Relaxed structures: AlAs0.9375Sb0.0625/GaAs on AlAs0.9375Sb0.0625(001)

Each layer is strained to the substrate's lattice, and an alloy is one quasirandom cell.

Bulk GaAs, strained in its (001) plane (GaAs), relaxed in r2SCAN+rVV10:
{"group": "I-4m2", "cell": {"a": 4.028, "c": 5.608}, "sites": [["As", "2b", 0, 0, 0.5], ["Ga", "2d", 0, 0.5, 0.75]]}

A superlattice of the two layers (24 Al, 47 As, 24 Ga and 1 Sb atoms), relaxed in r2SCAN:
96
Lattice="8.0568 0 0 0 8.0568 0 0 0 33.9128" pbc="T T T"
Al 4.028 4.033 0.742
Al 4.028 8.052 0.742
Al 0 4.03 0.75
Al 0 8.055 0.75
As 2.019 4.034 2.156
As 6.038 4.034 2.156
As 2.019 8.052 2.156
As 6.038 8.052 2.156
Al 2.026 2.014 3.556
Al 6.031 2.014 3.556
Al 2.016 6.043 3.575
Al 6.041 6.043 3.575
As 0 2.014 4.936
As 4.028 2.014 4.986
As 0 6.043 4.986
As 4.028 6.043 4.994
Al 0 0.026 6.366
Al 4.028 0.002 6.404
Al 0 4.002 6.366
Al 4.028 4.026 6.404
As 1.994 0.024 7.795
As 6.062 0.024 7.795
As 1.994 4.005 7.795
As 6.062 4.005 7.795
Al 1.915 6.043 9.161
Al 6.142 6.043 9.161
Al 2.008 2.014 9.251
Al 6.049 2.014 9.251
As 0 2.014 10.674
As 4.028 2.014 10.67
As 0 6.043 10.677
Sb 4.028 6.043 10.674
Al 0 0.006 12.096
Al 0 4.022 12.096
Al 4.028 0.1 12.187
Al 4.028 3.929 12.187
As 1.99 0.02 13.553
As 6.066 0.02 13.553
As 1.99 4.009 13.553
As 6.066 4.009 13.553
Al 2.013 6.043 14.944
Al 6.044 6.043 14.944
Al 1.988 2.014 14.982
Al 6.068 2.014 14.982
As 4.028 6.043 16.348
As 0 2.014 16.404
As 4.028 2.014 16.356
As 0 6.043 16.356
Ga 0 4.039 17.788
Ga 4.028 4.03 17.77
Ga 0 8.046 17.788
Ga 4.028 8.055 17.77
As 2.019 4.033 19.186
As 6.038 4.033 19.186
As 2.019 8.052 19.186
As 6.038 8.052 19.186
Ga 2.016 2.014 20.587
Ga 6.041 2.014 20.587
Ga 2.018 6.043 20.596
Ga 6.038 6.043 20.596
As 0 2.014 21.992
As 4.028 2.014 21.995
As 0 6.043 21.996
As 4.028 6.043 22.004
Ga 0 0.001 23.401
Ga 4.028 0.002 23.405
Ga 0 4.028 23.401
Ga 4.028 4.027 23.405
As 2.013 0.001 24.809
As 6.044 0.001 24.809
As 2.013 4.028 24.809
As 6.044 4.028 24.809
Ga 2.014 2.014 26.215
Ga 6.043 2.014 26.215
Ga 2.014 6.043 26.214
Ga 6.043 6.043 26.214
As 0 2.014 27.622
As 4.028 2.014 27.621
As 0 6.043 27.621
As 4.028 6.043 27.621
Ga 0 0 29.028
Ga 4.028 0.001 29.028
Ga 0 4.028 29.028
Ga 4.028 4.028 29.028
As 2.014 0.001 30.435
As 6.043 0.001 30.435
As 2.014 4.027 30.435
As 6.043 4.027 30.435
Ga 2.013 2.014 31.844
Ga 6.043 2.014 31.844
Ga 2.013 6.043 31.841
Ga 6.044 6.043 31.841
As 4.028 6.043 33.25
As 0 2.014 33.261
As 4.028 2.014 33.257
As 0 6.043 33.257
